Relaxed surfaces of ScAl3N4 (Amm2)

Miller indices refer to the conventional cell with roughly a = 3.2 Å, b = 6.4 Å, c = 9.1 Å. A slab's termination, or an adsorbate's site, needn't be the most stable one. Unless it was free, the lattice is the bulk crystal's, which may come from another functional.

A (010) slab (9 Al, 12 N and 3 Sc atoms), relaxed in r2SCAN:
24
Lattice="3.1736 0 0 0 9.0103 0 0 0 24.4435" pbc="T T F"
N 0 5.633 7.59
Al 1.587 6.428 7.801
Sc 0 0.274 8.904
N 1.587 7.983 8.912
Al 0 4.326 8.964
N 1.587 3.312 9.16
N 0 5.782 10.524
Al 1.587 6.832 10.614
N 0 1.121 10.702
Al 1.587 2.255 10.669
N 1.587 3.261 12.222
Sc 0 4.558 12.222
N 1.587 7.918 12.222
Al 0 9.001 12.222
N 0 1.121 13.741
Al 1.587 2.255 13.775
Al 1.587 6.832 13.83
N 0 5.782 13.919
N 1.587 3.312 15.284
Sc 0 0.274 15.54
Al 0 4.326 15.479
N 1.587 7.983 15.532
Al 1.587 6.428 16.642
N 0 5.633 16.853

A (010) slab with CO added as an adsorbate (18 Al, 1 C, 24 N, 1 O and 6 Sc atoms), relaxed in r2SCAN with the first 28 atoms held:
50
Lattice="6.3472 0 0 0 9.0103 0 0 0 24.4435" pbc="T T F"
N 0 5.633 6.34
N 3.174 5.633 6.34
Al 1.587 6.428 6.551
Al 4.76 6.428 6.551
Sc 0 0.274 7.654
Sc 3.174 0.274 7.654
Al 0 4.326 7.714
Al 3.174 4.326 7.714
N 1.587 7.983 7.662
N 4.76 7.983 7.662
N 1.587 3.312 7.91
N 4.76 3.312 7.91
N 0 5.782 9.274
N 3.174 5.782 9.274
Al 1.587 2.255 9.419
Al 4.76 2.255 9.419
Al 1.587 6.832 9.364
Al 4.76 6.832 9.364
N 0 1.121 9.452
N 3.174 1.121 9.452
N 1.587 3.261 10.972
N 4.76 3.261 10.972
Sc 0 4.558 10.972
Sc 3.174 4.558 10.972
N 1.587 7.918 10.972
N 4.76 7.918 10.972
Al 0 9.001 10.972
Al 3.174 9.001 10.972
N 3.174 1.133 12.502
N 6.343 1.132 12.497
Al 1.583 2.185 12.475
Al 4.759 2.258 12.538
Al 1.59 6.824 12.571
Al 4.763 6.861 12.611
N 3.182 5.774 12.661
N 6.345 5.775 12.658
N 1.59 3.408 14.031
N 4.766 3.413 13.978
Al 3.272 4.503 14.201
Al 6.259 4.505 14.182
N 1.587 7.86 14.18
Sc 0.074 0.214 14.314
Sc 3.106 0.201 14.318
N 4.768 7.968 14.295
O 1.599 1.455 15.154
C 1.676 2.804 15.264
Al 1.592 6.435 15.411
Al 4.77 6.513 15.47
N 3.196 5.695 15.63
N 6.339 5.679 15.626

A (010) slab with CO added as an adsorbate (18 Al, 1 C, 24 N, 1 O and 6 Sc atoms), relaxed in r2SCAN with the first 28 atoms held:
50
Lattice="6.3472 0 0 0 9.0103 0 0 0 24.4435" pbc="T T F"
N 0 5.633 6.34
N 3.174 5.633 6.34
Al 1.587 6.428 6.551
Al 4.76 6.428 6.551
Sc 0 0.274 7.654
Sc 3.174 0.274 7.654
Al 0 4.326 7.714
Al 3.174 4.326 7.714
N 1.587 7.983 7.662
N 4.76 7.983 7.662
N 1.587 3.312 7.91
N 4.76 3.312 7.91
N 0 5.782 9.274
N 3.174 5.782 9.274
Al 1.587 2.255 9.419
Al 4.76 2.255 9.419
Al 1.587 6.832 9.364
Al 4.76 6.832 9.364
N 0 1.121 9.452
N 3.174 1.121 9.452
N 1.587 3.261 10.972
N 4.76 3.261 10.972
Sc 0 4.558 10.972
Sc 3.174 4.558 10.972
N 1.587 7.918 10.972
N 4.76 7.918 10.972
Al 0 9.001 10.972
Al 3.174 9.001 10.972
N 0.001 1.132 12.501
N 3.186 1.131 12.466
Al 1.597 2.168 12.458
Al 4.766 2.256 12.524
Al 1.57 6.842 12.591
Al 4.746 6.856 12.617
N 3.149 5.778 12.662
N 6.335 5.771 12.679
N 4.712 3.404 13.95
N 1.55 3.373 14.103
Al 6.219 4.448 14.226
Al 3.223 4.459 14.159
N 1.579 7.907 14.234
Sc 3.096 0.276 14.294
N 4.724 7.963 14.304
Sc 0.015 0.211 14.357
C 1.536 2.167 14.794
Al 1.548 6.432 15.409
Al 4.709 6.483 15.457
O 0.545 1.898 15.561
N 3.136 5.634 15.61
N 6.294 5.668 15.64

A (010) slab (18 Al, 24 N and 6 Sc atoms), relaxed in HSE06+D4 with the first 28 atoms held:
48
Lattice="6.3472 0 0 0 9.0103 0 0 0 24.4435" pbc="T T F"
N 0 5.633 6.34
N 3.174 5.633 6.34
Al 1.587 6.428 6.551
Al 4.76 6.428 6.551
Sc 0 0.274 7.654
Sc 3.174 0.274 7.654
Al 0 4.326 7.714
Al 3.174 4.326 7.714
N 1.587 7.983 7.662
N 4.76 7.983 7.662
N 1.587 3.312 7.91
N 4.76 3.312 7.91
N 0 5.782 9.274
N 3.174 5.782 9.274
Al 1.587 2.255 9.419
Al 4.76 2.255 9.419
Al 1.587 6.832 9.364
Al 4.76 6.832 9.364
N 0 1.121 9.452
N 3.174 1.121 9.452
N 1.587 3.261 10.972
N 4.76 3.261 10.972
Sc 0 4.558 10.972
Sc 3.174 4.558 10.972
N 1.587 7.918 10.972
N 4.76 7.918 10.972
Al 0 9.001 10.972
Al 3.174 9.001 10.972
N 0 1.12 12.479
N 3.174 1.12 12.479
Al 1.587 2.25 12.507
Al 4.76 2.25 12.507
N 0 5.783 12.646
N 3.174 5.783 12.646
Al 1.587 6.827 12.558
Al 4.76 6.827 12.558
N 1.587 3.305 14.01
N 4.76 3.305 14.01
Al 0 4.316 14.197
Al 3.174 4.316 14.197
Sc 0 0.249 14.251
Sc 3.174 0.249 14.251
N 1.587 7.977 14.252
N 4.76 7.977 14.252
Al 1.587 6.409 15.339
Al 4.76 6.409 15.339
N 0 5.626 15.562
N 3.174 5.626 15.562

A (010) slab with CO added as an adsorbate (18 Al, 1 C, 24 N, 1 O and 6 Sc atoms), relaxed in HSE06+D4 with the first 28 atoms held:
50
Lattice="6.3472 0 0 0 9.0103 0 0 0 24.4435" pbc="T T F"
N 0 5.633 6.34
N 3.174 5.633 6.34
Al 1.587 6.428 6.551
Al 4.76 6.428 6.551
Sc 0 0.274 7.654
Sc 3.174 0.274 7.654
Al 0 4.326 7.714
Al 3.174 4.326 7.714
N 1.587 7.983 7.662
N 4.76 7.983 7.662
N 1.587 3.312 7.91
N 4.76 3.312 7.91
N 0 5.782 9.274
N 3.174 5.782 9.274
Al 1.587 2.255 9.419
Al 4.76 2.255 9.419
Al 1.587 6.832 9.364
Al 4.76 6.832 9.364
N 0 1.121 9.452
N 3.174 1.121 9.452
N 1.587 3.261 10.972
N 4.76 3.261 10.972
Sc 0 4.558 10.972
Sc 3.174 4.558 10.972
N 1.587 7.918 10.972
N 4.76 7.918 10.972
Al 0 9.001 10.972
Al 3.174 9.001 10.972
Al 1.598 2.161 12.436
N 0.001 1.13 12.488
N 3.187 1.131 12.453
Al 4.765 2.252 12.506
N 3.146 5.777 12.637
Al 1.568 6.84 12.568
Al 4.744 6.853 12.595
N 6.335 5.771 12.654
N 4.709 3.404 13.922
N 1.548 3.361 14.076
Al 3.22 4.45 14.126
Al 6.215 4.439 14.19
N 1.575 7.906 14.201
Sc 0.01 0.195 14.317
Sc 3.089 0.264 14.257
N 4.717 7.965 14.271
C 1.537 2.163 14.763
Al 1.543 6.421 15.354
Al 4.704 6.471 15.403
O 0.543 1.877 15.507
N 3.13 5.631 15.566
N 6.289 5.667 15.592
